Relaxed structures from a DFT study of these cases:
- the reaction Hhfac → hfac* + H* (by O-H scission, opening one of the surface's Si-O bonds; Hhfac = hexafluoroacetylacetone (enol)) on methylated amorphous SiO2 (a model of SiOCH), with 2.8 Si-CH3 and 1.4 OH per nm²
- the reaction OH* + Hhfac → hfac* + H2O (Hhfac = hexafluoroacetylacetone (enol)) on methylated amorphous SiO2 (a model of SiOCH), with 2.8 Si-CH3 and 1.4 OH per nm²
- hexafluoroacetylacetone (enol) adsorbed on methylated amorphous SiO2 (a model of SiOCH), with 2.8 Si-CH3 and 1.4 OH per nm²

They can include metastable forms and reference structures, such as a clean host or a free molecule. Learned potentials proposed many of the starting structures, and made any amorphous part.

A slab (C9F6H22O58Si29), relaxed in r2SCAN+rVV10 with the first 34 atoms held:
124
Lattice="12.0481 0 0 -0.1842 12.0409 0 0 0 32.5" pbc="T T F"
H 6.495 8.504 6
H 1.397 2.37 6.221
H 5.891 4.253 6.189
H 11.44 11.547 6.236
O 0.269 11.59 6.618
O 0.771 2.226 6.933
O 8.161 3.645 7.092
H 10.634 4.226 7.212
Si 6.606 3.958 7.436
Si 6.571 8.685 7.449
Si 0.771 0.764 7.654
O 7.192 10.182 7.744
H 2.94 4.14 7.884
Si 9.444 3.98 8.027
O 5.941 2.668 8.148
O 7.549 7.546 8.092
O 5.076 8.57 8.086
O 2.237 0.405 8.21
O 6.488 5.182 8.481
O 9.145 0.083 8.704
O 11.695 0.874 8.784
O 9.067 5.368 8.81
O 3.884 10.753 8.875
O 9.703 2.679 8.951
Si 7.654 6.183 8.968
Si 7.948 10.878 9
Si 3.326 0.06 9.346
Si 10.2 1.178 9.301
Si 4.285 9.267 9.312
O 8.806 9.659 9.647
O 2.968 8.441 9.835
O 6.863 11.426 10.101
O 5.329 9.28 10.562
O 2.308 11.819 10.685
Si 3.012 4.3 9.331
O 3.008 5.894 9.472
O 4.473 1.163 9.663
Si 5.366 2.516 9.671
O 4.38 3.744 9.99
O 1.795 3.605 10.149
O 7.305 6.467 10.515
Si 2.845 7.025 10.584
O 6.536 2.629 10.812
O 10.326 1.089 10.903
Si 9.203 9.483 11.213
O 1.406 6.796 11.3
O 10.679 10.035 11.479
O 11.728 3.259 11.554
O 4.133 7.033 11.585
Si 1.299 3.32 11.668
O 9.019 7.969 11.72
Si 7.093 11.469 11.714
Si 10.469 2.328 11.937
O 9.042 3.153 11.879
Si 4.969 8.4 11.916
Si 7.578 2.412 12.039
Si 7.674 7.093 11.951
Si 2.007 0.301 12.128
O 7.935 0.847 12.059
O 8.174 10.351 12.096
O 1.976 1.933 12.201
O 0.319 11.84 12.335
O 6.409 7.968 12.517
O 1.695 4.577 12.645
O 5.863 11.274 12.746
Si 1.161 6.122 12.764
Si 11.436 10.612 12.783
O 3.976 9.252 12.864
O 7.995 5.962 13.031
O 0.288 9.362 13.272
O 2.744 11.63 13.26
O 10.761 1.807 13.423
O 11.706 6.118 13.379
O 7.063 2.748 13.541
O 1.934 7.177 13.749
H 9.23 3.899 13.751
Si 3.352 10.283 13.947
O 10.413 11.241 13.888
Si 1.132 8.485 14.342
Si 5.97 11.244 14.409
Si 10.32 0.697 14.52
O 9.162 4.288 14.633
Si 8.495 5.78 14.573
H 7.051 9.106 14.707
H 8.273 10.369 14.691
O 8.768 1.006 14.834
F 3.666 2.496 14.784
Si 7.379 1.861 14.912
Si 11.29 6.497 14.949
O 9.699 6.827 14.94
O 2.263 9.509 14.881
O 4.526 10.719 14.948
O 6.224 0.719 14.952
C 7.274 10.121 15.039
F 1.517 2.578 15.081
H 6.223 5.474 15.43
O 0.052 7.876 15.378
C 2.685 2.403 15.69
C 7.093 6.06 15.727
H 6.811 7.114 15.702
H 11.41 4.202 15.838
H 0.02 0.659 15.926
O 11.124 0.875 15.9
C 11.796 5.179 16.124
H 7.267 10.136 16.131
O 1.814 0.235 16.223
H 0.837 5.128 16.174
C 2.741 1.038 16.404
C 7.234 2.78 16.494
H 6.321 3.375 16.533
F 2.857 3.401 16.578
H 8.085 3.426 16.684
H 7.348 5.812 16.758
H 11.434 5.415 17.127
H 2.209 10.949 17.099
C 3.873 0.783 17.22
H 4.656 1.516 17.329
H 7.188 2.032 17.29
O 2.926 10.634 17.717
C 3.794 11.602 17.815
F 5.603 10.149 18.16
C 4.982 11.216 18.677
F 6.053 0.173 18.763
F 4.581 10.903 19.914

A slab (C9F6H22O58Si29), relaxed in r2SCAN+rVV10 with the first 34 atoms held:
124
Lattice="12.0481 0 0 -0.1842 12.0409 0 0 0 32.5" pbc="T T F"
H 6.495 8.504 6
H 1.397 2.37 6.221
H 5.891 4.253 6.189
H 11.44 11.547 6.236
O 0.269 11.59 6.618
O 0.771 2.226 6.933
O 8.161 3.645 7.092
H 10.634 4.226 7.212
Si 6.606 3.958 7.436
Si 6.571 8.685 7.449
Si 0.771 0.764 7.654
O 7.192 10.182 7.744
H 2.94 4.14 7.884
Si 9.444 3.98 8.027
O 5.941 2.668 8.148
O 7.549 7.546 8.092
O 5.076 8.57 8.086
O 2.237 0.405 8.21
O 6.488 5.182 8.481
O 9.145 0.083 8.704
O 11.695 0.874 8.784
O 9.067 5.368 8.81
O 3.884 10.753 8.875
O 9.703 2.679 8.951
Si 7.654 6.183 8.968
Si 7.948 10.878 9
Si 3.326 0.06 9.346
Si 10.2 1.178 9.301
Si 4.285 9.267 9.312
O 8.806 9.659 9.647
O 2.968 8.441 9.835
O 6.863 11.426 10.101
O 5.329 9.28 10.562
O 2.308 11.819 10.685
Si 3.011 4.299 9.331
O 3.006 5.894 9.472
O 4.473 1.164 9.663
Si 5.366 2.516 9.67
O 4.38 3.745 9.99
O 1.795 3.603 10.149
O 7.304 6.467 10.514
Si 2.845 7.025 10.584
O 6.536 2.629 10.81
O 10.326 1.089 10.904
Si 9.202 9.483 11.213
O 1.407 6.797 11.302
O 10.678 10.035 11.481
O 11.727 3.26 11.553
O 4.134 7.032 11.584
Si 1.298 3.319 11.667
O 9.019 7.969 11.719
Si 7.093 11.468 11.714
Si 10.469 2.328 11.937
O 9.041 3.153 11.881
Si 4.969 8.399 11.916
Si 7.577 2.412 12.039
Si 7.674 7.093 11.95
Si 2.007 0.3 12.129
O 7.934 0.847 12.059
O 8.173 10.35 12.097
O 1.974 1.931 12.202
O 0.319 11.837 12.337
O 6.408 7.968 12.517
O 1.694 4.577 12.644
O 5.863 11.273 12.745
Si 1.161 6.121 12.765
Si 11.435 10.611 12.786
O 3.975 9.251 12.863
O 7.995 5.961 13.03
O 0.283 9.359 13.276
O 2.745 11.629 13.262
O 10.763 1.807 13.423
O 11.705 6.118 13.379
O 7.059 2.749 13.539
H 9.227 3.898 13.749
O 1.934 7.175 13.752
Si 3.352 10.282 13.946
O 10.413 11.242 13.891
Si 1.131 8.483 14.345
Si 5.97 11.243 14.408
Si 10.318 0.699 14.522
O 9.159 4.286 14.632
Si 8.494 5.78 14.572
H 7.055 9.107 14.709
H 8.275 10.372 14.692
O 8.765 1.007 14.831
F 3.667 2.473 14.759
Si 7.375 1.862 14.91
O 9.699 6.825 14.941
O 2.261 9.509 14.88
O 4.527 10.714 14.947
O 6.222 0.719 14.95
Si 11.289 6.495 14.95
C 7.277 10.122 15.041
F 1.524 2.592 15.086
H 6.225 5.463 15.433
O 0.052 7.872 15.381
C 2.698 2.405 15.68
C 7.091 6.06 15.723
H 6.8 7.112 15.687
H 11.406 4.197 15.833
H 0.014 0.675 15.936
O 11.116 0.88 15.903
C 11.795 5.173 16.121
H 7.27 10.138 16.133
O 1.794 0.259 16.247
H 0.837 5.12 16.168
C 2.741 1.045 16.405
C 7.227 2.78 16.491
H 6.308 3.366 16.532
F 2.897 3.407 16.557
H 8.072 3.436 16.678
H 7.348 5.826 16.757
H 11.437 5.407 17.126
H 2.177 10.971 17.121
C 3.884 0.77 17.197
H 4.688 1.483 17.281
H 7.191 2.034 17.288
O 2.904 10.638 17.718
C 3.796 11.586 17.79
F 5.53 10.045 18.14
F 6.13 0.078 18.611
C 4.998 11.174 18.62
F 4.637 10.957 19.89

A slab (C9F6H22O58Si29), relaxed in r2SCAN+rVV10 with the first 34 atoms held:
124
Lattice="12.0481 0 0 -0.1842 12.0409 0 0 0 32.5" pbc="T T F"
H 6.495 8.504 6
H 1.397 2.37 6.221
H 5.891 4.253 6.189
H 11.44 11.547 6.236
O 0.269 11.59 6.618
O 0.771 2.226 6.933
O 8.161 3.645 7.092
H 10.634 4.226 7.212
Si 6.606 3.958 7.436
Si 6.571 8.685 7.449
Si 0.771 0.764 7.654
O 7.192 10.182 7.744
H 2.94 4.14 7.884
Si 9.444 3.98 8.027
O 5.941 2.668 8.148
O 7.549 7.546 8.092
O 5.076 8.57 8.086
O 2.237 0.405 8.21
O 6.488 5.182 8.481
O 9.145 0.083 8.704
O 11.695 0.874 8.784
O 9.067 5.368 8.81
O 3.884 10.753 8.875
O 9.703 2.679 8.951
Si 7.654 6.183 8.968
Si 7.948 10.878 9
Si 3.326 0.06 9.346
Si 10.2 1.178 9.301
Si 4.285 9.267 9.312
O 8.806 9.659 9.647
O 2.968 8.441 9.835
O 6.863 11.426 10.101
O 5.329 9.28 10.562
O 2.308 11.819 10.685
Si 3.004 4.302 9.332
O 2.994 5.895 9.484
O 4.473 1.165 9.664
Si 5.363 2.52 9.673
O 4.373 3.746 9.988
O 1.785 3.601 10.143
O 7.303 6.467 10.515
Si 2.843 7.029 10.594
O 6.523 2.642 10.827
O 10.335 1.093 10.901
Si 9.205 9.478 11.21
O 1.411 6.808 11.327
O 10.694 10.005 11.46
O 11.719 3.277 11.561
O 4.134 7.039 11.591
Si 1.293 3.325 11.664
O 9.015 7.968 11.722
Si 7.104 11.476 11.715
Si 10.465 2.338 11.926
O 9.041 3.165 11.873
Si 4.97 8.406 11.919
O 7.953 0.858 12.027
Si 7.58 2.417 12.042
Si 7.669 7.093 11.952
Si 2.001 0.301 12.125
O 8.191 10.363 12.096
O 1.95 1.929 12.191
O 0.317 11.822 12.328
O 6.41 7.975 12.518
O 1.702 4.574 12.639
Si 1.176 6.117 12.788
Si 11.469 10.563 12.758
O 5.888 11.305 12.767
O 3.987 9.274 12.859
O 7.985 5.962 13.033
O 0.334 9.325 13.235
O 2.736 11.643 13.264
O 10.753 1.784 13.405
O 11.722 6.111 13.405
O 7.103 2.729 13.563
H 9.227 3.926 13.711
O 1.957 7.158 13.781
Si 3.359 10.3 13.945
O 10.442 11.169 13.881
F 3.937 2.773 14.139
Si 10.316 0.631 14.446
Si 1.159 8.479 14.351
Si 5.971 11.266 14.435
O 9.201 4.304 14.601
Si 8.507 5.786 14.57
H 6.978 9.1 14.745
H 8.253 10.31 14.725
O 8.766 0.886 14.764
Si 7.431 1.831 14.925
O 9.699 6.848 14.929
O 2.278 9.517 14.873
O 4.522 10.746 14.947
O 6.231 0.738 15
Si 11.291 6.518 14.964
C 7.244 10.107 15.071
O 1.367 2.17 15.311
C 3.523 2.998 15.39
F 2.958 4.211 15.427
O 0.053 7.9 15.374
H 6.251 5.434 15.468
H 0.594 1.582 15.568
C 7.115 6.043 15.739
H 6.807 7.091 15.706
O 11.215 0.886 15.781
C 2.534 1.919 15.833
H 11.355 4.256 15.939
H 11.691 0.149 16.217
F 4.605 3.039 16.181
H 0.811 5.149 16.226
C 11.772 5.231 16.183
H 7.229 10.127 16.163
C 7.541 2.718 16.526
C 2.978 0.903 16.625
H 6.869 3.565 16.609
H 8.559 3.062 16.699
H 7.398 5.818 16.768
O 0.876 11.523 16.836
H 4.02 0.941 16.906
C 2.041 11.814 17.079
H 11.427 5.526 17.178
H 7.277 2.001 17.306
F 2.373 9.603 17.903
F 4.11 10.898 17.941
C 2.775 10.86 18.059
F 2.469 11.243 19.316

A slab (C9F6H22O58Si29), relaxed in r2SCAN+rVV10 with the first 34 atoms held:
124
Lattice="12.0481 0 0 -0.1842 12.0409 0 0 0 32.5" pbc="T T F"
H 6.495 8.504 6
H 1.397 2.37 6.221
H 5.891 4.253 6.189
H 11.44 11.547 6.236
O 0.269 11.59 6.618
O 0.771 2.226 6.933
O 8.161 3.645 7.092
H 10.634 4.226 7.212
Si 6.606 3.958 7.436
Si 6.571 8.685 7.449
Si 0.771 0.764 7.654
O 7.192 10.182 7.744
H 2.94 4.14 7.884
Si 9.444 3.98 8.027
O 5.941 2.668 8.148
O 7.549 7.546 8.092
O 5.076 8.57 8.086
O 2.237 0.405 8.21
O 6.488 5.182 8.481
O 9.145 0.083 8.704
O 11.695 0.874 8.784
O 9.067 5.368 8.81
O 3.884 10.753 8.875
O 9.703 2.679 8.951
Si 7.654 6.183 8.968
Si 7.948 10.878 9
Si 3.326 0.06 9.346
Si 10.2 1.178 9.301
Si 4.285 9.267 9.312
O 8.806 9.659 9.647
O 2.968 8.441 9.835
O 6.863 11.426 10.101
O 5.329 9.28 10.562
O 2.308 11.819 10.685
Si 3.014 4.298 9.33
O 3.012 5.893 9.463
O 4.473 1.164 9.661
Si 5.365 2.514 9.669
O 4.382 3.745 9.99
O 1.801 3.597 10.15
O 7.31 6.461 10.518
Si 2.853 7.022 10.576
O 6.536 2.626 10.806
O 10.324 1.089 10.904
Si 9.202 9.483 11.214
O 1.41 6.79 11.285
O 11.728 3.262 11.545
O 10.678 10.034 11.491
O 4.14 7.027 11.577
Si 1.301 3.313 11.666
O 9.021 7.969 11.72
Si 7.089 11.466 11.715
Si 10.464 2.339 11.924
O 9.036 3.158 11.866
Si 4.971 8.397 11.917
Si 7.575 2.414 12.035
Si 7.678 7.09 11.954
Si 2.008 0.291 12.134
O 7.929 0.847 12.068
O 8.177 10.354 12.097
O 1.966 1.926 12.214
O 0.317 11.831 12.345
O 6.411 7.964 12.516
O 1.692 4.573 12.642
Si 1.164 6.12 12.748
O 5.861 11.259 12.742
Si 11.433 10.608 12.797
O 3.976 9.238 12.868
O 8.006 5.965 13.04
O 2.747 11.605 13.245
O 0.265 9.353 13.304
O 10.75 1.824 13.417
O 11.705 6.127 13.353
O 7.066 2.769 13.533
O 1.938 7.172 13.734
H 9.195 3.886 13.753
O 10.404 11.245 13.9
Si 3.36 10.276 13.953
Si 1.142 8.474 14.347
Si 5.963 11.245 14.41
Si 10.303 0.702 14.493
O 9.161 4.277 14.637
Si 8.504 5.778 14.582
H 7.068 9.123 14.715
H 8.281 10.393 14.734
O 8.767 1.039 14.846
O 6.213 0.732 14.913
Si 7.355 1.877 14.907
Si 11.311 6.47 14.935
O 9.724 6.804 14.949
O 2.27 9.495 14.882
O 4.533 10.704 14.949
C 7.275 10.139 15.055
O 0.079 7.838 15.391
H 6.235 5.499 15.461
H 11.436 4.152 15.696
C 7.115 6.076 15.745
H 6.847 7.134 15.718
O 11.229 0.802 15.823
F 2.373 0.361 15.974
H 0.892 5.03 16.036
C 11.85 5.099 16.038
H 7.24 10.148 16.147
H 11.201 1.62 16.325
C 7.187 2.781 16.492
H 6.265 3.363 16.521
H 8.026 3.435 16.71
H 7.379 5.831 16.774
F 10.022 9.607 16.892
H -0.111 11.224 16.987
H 11.532 5.278 17.067
C 2.588 0.166 17.285
H 7.115 2.024 17.277
F 3.876 0.345 17.537
C 0.534 10.523 17.497
C 1.912 10.812 17.724
F 10.436 7.668 17.779
F 1.892 1.116 17.947
C 10.632 8.985 17.903
C 0.06 9.335 17.966
O 2.708 10.046 18.276
O 0.785 8.438 18.582
H 1.718 8.83 18.604
F 10.032 9.372 19.046

A slab (C9F6H22O58Si29), relaxed in r2SCAN+rVV10 with the first 34 atoms held:
124
Lattice="12.0481 0 0 -0.1842 12.0409 0 0 0 32.5" pbc="T T F"
H 6.495 8.504 6
H 1.397 2.37 6.221
H 5.891 4.253 6.189
H 11.44 11.547 6.236
O 0.269 11.59 6.618
O 0.771 2.226 6.933
O 8.161 3.645 7.092
H 10.634 4.226 7.212
Si 6.606 3.958 7.436
Si 6.571 8.685 7.449
Si 0.771 0.764 7.654
O 7.192 10.182 7.744
H 2.94 4.14 7.884
Si 9.444 3.98 8.027
O 5.941 2.668 8.148
O 7.549 7.546 8.092
O 5.076 8.57 8.086
O 2.237 0.405 8.21
O 6.488 5.182 8.481
O 9.145 0.083 8.704
O 11.695 0.874 8.784
O 9.067 5.368 8.81
O 3.884 10.753 8.875
O 9.703 2.679 8.951
Si 7.654 6.183 8.968
Si 7.948 10.878 9
Si 3.326 0.06 9.346
Si 10.2 1.178 9.301
Si 4.285 9.267 9.312
O 8.806 9.659 9.647
O 2.968 8.441 9.835
O 6.863 11.426 10.101
O 5.329 9.28 10.562
O 2.308 11.819 10.685
Si 3.012 4.296 9.331
O 3.008 5.891 9.467
O 4.474 1.164 9.663
Si 5.367 2.515 9.671
O 4.381 3.744 9.99
O 1.798 3.598 10.15
O 7.307 6.464 10.517
Si 2.85 7.023 10.578
O 6.535 2.634 10.811
O 10.324 1.085 10.904
Si 9.202 9.483 11.212
O 1.408 6.793 11.29
O 11.727 3.253 11.55
O 10.682 10.026 11.475
O 4.137 7.03 11.58
Si 1.297 3.311 11.666
O 9.018 7.97 11.721
Si 7.092 11.468 11.714
Si 10.466 2.324 11.937
O 9.043 3.154 11.873
Si 4.969 8.399 11.916
Si 7.579 2.416 12.039
Si 7.674 7.093 11.953
Si 2.003 0.296 12.13
O 7.929 0.85 12.057
O 8.179 10.356 12.097
O 1.973 1.929 12.213
O 0.311 11.839 12.325
O 6.408 7.967 12.517
O 1.687 4.571 12.642
Si 1.161 6.116 12.749
O 5.863 11.264 12.744
Si 11.439 10.606 12.776
O 3.97 9.245 12.862
O 7.999 5.969 13.04
O 0.3 9.357 13.257
O 2.728 11.615 13.262
O 10.759 1.806 13.424
O 11.703 6.133 13.357
O 7.078 2.761 13.542
H 9.217 3.895 13.748
O 1.94 7.163 13.74
Si 3.358 10.282 13.948
O 10.418 11.22 13.892
Si 1.146 8.478 14.319
Si 5.965 11.248 14.411
Si 10.328 0.684 14.511
O 9.185 4.295 14.627
Si 8.505 5.781 14.579
H 7.04 9.109 14.718
H 8.27 10.367 14.726
O 8.769 0.989 14.811
O 6.219 0.73 14.928
Si 7.385 1.855 14.906
Si 11.3 6.489 14.933
O 2.269 9.495 14.88
O 4.528 10.715 14.944
O 9.713 6.825 14.952
C 7.263 10.123 15.054
O 0.064 7.874 15.365
H 6.238 5.476 15.454
C 7.113 6.06 15.743
H 6.834 7.116 15.723
O 11.204 0.896 15.84
H 11.467 4.18 15.774
H 0.887 5.117 16.103
C 11.843 5.156 16.076
H 7.234 10.137 16.147
H 11.617 0.141 16.285
C 7.264 2.76 16.496
H 6.353 3.356 16.549
H 8.123 3.397 16.688
F 10.113 9.696 16.714
H 7.378 5.808 16.77
H 11.495 5.358 17.092
O 0.435 10.94 17.138
H 7.208 2.003 17.281
F 4.577 8.415 17.305
H 2.065 11.082 17.291
C 0.264 9.798 17.596
O 2.916 10.652 17.601
C 10.853 9.332 17.757
F 10.746 8.008 17.926
C 1.319 8.958 18.037
C 2.592 9.453 17.991
H 1.129 7.953 18.373
C 3.807 8.627 18.378
F 3.451 7.44 18.88
F 10.346 9.924 18.856
F 4.539 9.268 19.295

A slab (C9F6H22O58Si29), relaxed in r2SCAN+rVV10 with the first 34 atoms held:
124
Lattice="12.0481 0 0 -0.1842 12.0409 0 0 0 32.5" pbc="T T F"
H 6.495 8.504 6
H 1.397 2.37 6.221
H 5.891 4.253 6.189
H 11.44 11.547 6.236
O 0.269 11.59 6.618
O 0.771 2.226 6.933
O 8.161 3.645 7.092
H 10.634 4.226 7.212
Si 6.606 3.958 7.436
Si 6.571 8.685 7.449
Si 0.771 0.764 7.654
O 7.192 10.182 7.744
H 2.94 4.14 7.884
Si 9.444 3.98 8.027
O 5.941 2.668 8.148
O 7.549 7.546 8.092
O 5.076 8.57 8.086
O 2.237 0.405 8.21
O 6.488 5.182 8.481
O 9.145 0.083 8.704
O 11.695 0.874 8.784
O 9.067 5.368 8.81
O 3.884 10.753 8.875
O 9.703 2.679 8.951
Si 7.654 6.183 8.968
Si 7.948 10.878 9
Si 3.326 0.06 9.346
Si 10.2 1.178 9.301
Si 4.285 9.267 9.312
O 8.806 9.659 9.647
O 2.968 8.441 9.835
O 6.863 11.426 10.101
O 5.329 9.28 10.562
O 2.308 11.819 10.685
Si 3.013 4.298 9.331
O 3.007 5.893 9.468
O 4.473 1.164 9.663
Si 5.366 2.516 9.67
O 4.382 3.745 9.989
O 1.8 3.599 10.154
O 7.31 6.464 10.517
Si 2.85 7.023 10.58
O 6.535 2.63 10.811
O 10.327 1.088 10.903
Si 9.205 9.483 11.212
O 1.41 6.793 11.295
O 10.682 10.035 11.477
O 11.728 3.259 11.553
O 4.139 7.029 11.579
Si 1.3 3.318 11.671
O 9.024 7.97 11.718
Si 7.095 11.467 11.714
Si 10.467 2.33 11.933
O 9.04 3.153 11.877
Si 4.973 8.396 11.915
Si 7.576 2.412 12.04
Si 7.681 7.091 11.953
Si 2.008 0.297 12.131
O 7.934 0.848 12.054
O 8.179 10.352 12.097
O 1.969 1.93 12.218
O 0.321 11.833 12.345
O 6.413 7.965 12.515
O 1.69 4.576 12.648
O 5.866 11.267 12.745
Si 1.162 6.123 12.76
Si 11.434 10.605 12.787
O 3.978 9.243 12.865
O 8.01 5.967 13.037
O 0.273 9.352 13.287
O 2.747 11.62 13.254
O 10.76 1.805 13.42
O 11.704 6.129 13.365
O 7.064 2.752 13.541
H 9.21 3.892 13.726
O 1.937 7.176 13.745
Si 3.356 10.279 13.944
O 10.409 11.238 13.889
Si 1.133 8.478 14.349
Si 5.968 11.247 14.41
Si 10.295 0.693 14.504
O 9.181 4.277 14.612
Si 8.507 5.767 14.579
H 7.035 9.107 14.713
H 8.27 10.36 14.747
O 8.744 0.976 14.812
O 6.203 0.728 14.936
Si 7.365 1.859 14.914
Si 11.307 6.477 14.948
O 2.259 9.513 14.876
O 4.527 10.714 14.944
O 9.716 6.801 14.969
C 7.259 10.117 15.061
H 6.239 5.437 15.437
O 0.065 7.854 15.389
F 1.985 1.294 15.657
C 7.101 6.04 15.727
H 6.803 7.09 15.688
H 11.427 4.165 15.78
O 11.089 0.891 15.897
H -0.005 0.981 15.865
H 0.898 5.049 16.042
C 11.856 5.125 16.067
H 7.212 10.12 16.153
C 7.267 2.764 16.502
F 3.086 2.911 16.596
H 6.337 3.325 16.59
H 8.114 3.424 16.663
C 2.52 1.739 16.826
H 7.356 5.808 16.762
H 11.569 5.338 17.099
F 4.203 8.3 17.053
H 7.257 2.007 17.289
H 1.865 11.116 17.286
C 3.52 0.704 17.375
C 2.877 11.405 17.521
O 4.662 1.089 17.642
F 1.497 1.91 17.679
F 2.201 8.736 17.769
C 3.807 10.468 17.864
C 3.498 8.985 17.962
H 5.144 11.738 18.004
O 5.06 10.735 18.118
F 3.835 8.523 19.175

A slab (C4H20O56Si29), relaxed in r2SCAN+rVV10 with the first 34 atoms held:
109
Lattice="12.0481 0 0 -0.1842 12.0409 0 0 0 32.5" pbc="T T F"
H 6.495 8.504 6
H 1.397 2.37 6.221
H 5.891 4.253 6.189
H 11.44 11.547 6.236
O 0.269 11.59 6.618
O 0.771 2.226 6.933
O 8.161 3.645 7.092
H 10.634 4.226 7.212
Si 6.606 3.958 7.436
Si 6.571 8.685 7.449
Si 0.771 0.764 7.654
O 7.192 10.182 7.744
H 2.94 4.14 7.884
Si 9.444 3.98 8.027
O 5.941 2.668 8.148
O 7.549 7.546 8.092
O 5.076 8.57 8.086
O 2.237 0.405 8.21
O 6.488 5.182 8.481
O 9.145 0.083 8.704
O 11.695 0.874 8.784
O 9.067 5.368 8.81
O 3.884 10.753 8.875
O 9.703 2.679 8.951
Si 7.654 6.183 8.968
Si 7.948 10.878 9
Si 3.326 0.06 9.346
Si 10.2 1.178 9.301
Si 4.285 9.267 9.312
O 8.806 9.659 9.647
O 2.968 8.441 9.835
O 6.863 11.426 10.101
O 5.329 9.28 10.562
O 2.308 11.819 10.685
Si 3.014 4.297 9.331
O 3.007 5.892 9.471
O 4.473 1.164 9.663
Si 5.367 2.515 9.67
O 4.383 3.746 9.99
O 1.801 3.594 10.151
O 7.306 6.466 10.515
Si 2.848 7.024 10.582
O 6.538 2.629 10.808
O 10.325 1.084 10.903
Si 9.201 9.482 11.212
O 1.407 6.794 11.294
O 11.729 3.255 11.549
O 10.68 10.029 11.476
O 4.136 7.032 11.583
Si 1.3 3.315 11.668
O 9.018 7.969 11.72
Si 7.092 11.467 11.715
Si 10.468 2.326 11.932
O 9.043 3.152 11.875
Si 4.968 8.402 11.918
Si 7.578 2.414 12.038
Si 7.673 7.092 11.952
Si 2.008 0.295 12.132
O 7.931 0.848 12.063
O 8.18 10.355 12.097
O 1.97 1.928 12.217
O 0.317 11.833 12.334
O 6.408 7.967 12.518
O 1.689 4.574 12.643
O 5.863 11.264 12.744
Si 1.159 6.121 12.757
Si 11.438 10.601 12.779
O 3.973 9.249 12.867
O 7.999 5.962 13.033
O 0.28 9.351 13.278
O 2.734 11.619 13.265
O 10.763 1.802 13.419
O 11.7 6.123 13.362
O 7.069 2.762 13.538
H 9.22 3.893 13.741
O 1.933 7.169 13.747
O 10.419 11.233 13.891
Si 3.353 10.28 13.957
Si 1.134 8.477 14.346
Si 5.963 11.249 14.41
Si 10.306 0.689 14.505
O 9.168 4.28 14.625
Si 8.499 5.772 14.574
H 7.051 9.116 14.723
H 8.274 10.378 14.718
O 8.766 1.009 14.832
O 6.216 0.732 14.925
Si 7.37 1.867 14.908
Si 11.297 6.482 14.94
O 2.258 9.505 14.881
O 4.529 10.713 14.949
O 9.707 6.812 14.951
C 7.271 10.132 15.054
H 6.231 5.457 15.434
O 0.057 7.858 15.38
C 7.099 6.05 15.727
H 6.811 7.103 15.695
H 11.432 4.169 15.771
O 11.117 0.873 15.893
H 11.998 0.504 15.969
H 0.871 5.085 16.1
C 11.827 5.138 16.076
H 7.248 10.15 16.146
C 7.235 2.77 16.497
H 6.317 3.356 16.548
H 8.087 3.414 16.691
H 7.357 5.808 16.758
H 11.488 5.345 17.094
H 7.184 2.011 17.281

A slab (C4H20O56Si29), relaxed in r2SCAN+rVV10 with the first 34 atoms held:
109
Lattice="12.0481 0 0 -0.1842 12.0409 0 0 0 32.5" pbc="T T F"
H 6.495 8.504 6
H 1.397 2.37 6.221
H 5.891 4.253 6.189
H 11.44 11.547 6.236
O 0.269 11.59 6.618
O 0.771 2.226 6.933
O 8.161 3.645 7.092
H 10.634 4.226 7.212
Si 6.606 3.958 7.436
Si 6.571 8.685 7.449
Si 0.771 0.764 7.654
O 7.192 10.182 7.744
H 2.94 4.14 7.884
Si 9.444 3.98 8.027
O 5.941 2.668 8.148
O 7.549 7.546 8.092
O 5.076 8.57 8.086
O 2.237 0.405 8.21
O 6.488 5.182 8.481
O 9.145 0.083 8.704
O 11.695 0.874 8.784
O 9.067 5.368 8.81
O 3.884 10.753 8.875
O 9.703 2.679 8.951
Si 7.654 6.183 8.968
Si 7.948 10.878 9
Si 3.326 0.06 9.346
Si 10.2 1.178 9.301
Si 4.285 9.267 9.312
O 8.806 9.659 9.647
O 2.968 8.441 9.835
O 6.863 11.426 10.101
O 5.329 9.28 10.562
O 2.308 11.819 10.685
Si 3.015 4.298 9.331
O 3.012 5.893 9.468
O 4.473 1.163 9.661
Si 5.366 2.514 9.669
O 4.383 3.745 9.99
O 1.801 3.599 10.151
O 7.306 6.463 10.516
Si 2.85 7.023 10.58
O 6.536 2.625 10.808
O 10.322 1.087 10.904
Si 9.204 9.481 11.212
O 1.408 6.792 11.288
O 11.726 3.259 11.542
O 10.682 10.026 11.479
O 4.137 7.031 11.582
Si 1.298 3.315 11.666
O 9.019 7.968 11.719
Si 7.092 11.465 11.714
Si 10.465 2.334 11.926
O 9.038 3.156 11.868
Si 4.968 8.402 11.919
Si 7.576 2.412 12.036
Si 7.674 7.091 11.951
Si 2.006 0.292 12.134
O 7.93 0.846 12.07
O 8.179 10.352 12.095
O 1.965 1.928 12.213
O 0.315 11.831 12.335
O 6.409 7.964 12.517
O 1.682 4.575 12.644
O 5.862 11.26 12.74
Si 1.156 6.123 12.75
Si 11.434 10.604 12.786
O 3.975 9.247 12.868
O 8.003 5.961 13.034
O 11.693 6.13 13.35
O 0.269 9.352 13.294
O 2.739 11.614 13.259
O 10.754 1.82 13.418
O 7.07 2.764 13.537
O 1.927 7.17 13.742
H 9.204 3.882 13.752
O 10.395 11.239 13.877
Si 3.353 10.278 13.959
Si 1.133 8.478 14.353
Si 5.964 11.242 14.406
Si 10.316 0.69 14.494
O 9.164 4.277 14.633
Si 8.497 5.772 14.575
H 7.068 9.114 14.697
H 8.279 10.387 14.722
O 6.227 0.725 14.92
O 8.78 1.035 14.853
Si 7.369 1.869 14.906
Si 11.299 6.481 14.93
O 2.265 9.496 14.882
O 4.532 10.709 14.949
O 9.708 6.804 14.958
C 7.275 10.128 15.045
H 6.226 5.465 15.431
O 0.061 7.845 15.387
H 11.456 4.156 15.672
C 7.093 6.057 15.724
H 6.809 7.111 15.686
O 11.254 0.761 15.811
C 11.832 5.11 16.038
H 0.875 5.07 16.081
H 7.241 10.129 16.137
H 11.194 1.544 16.361
C 7.202 2.775 16.492
H 6.27 3.339 16.529
H 8.031 3.446 16.696
H 7.346 5.822 16.758
H 11.467 5.266 17.056
H 7.157 2.02 17.281
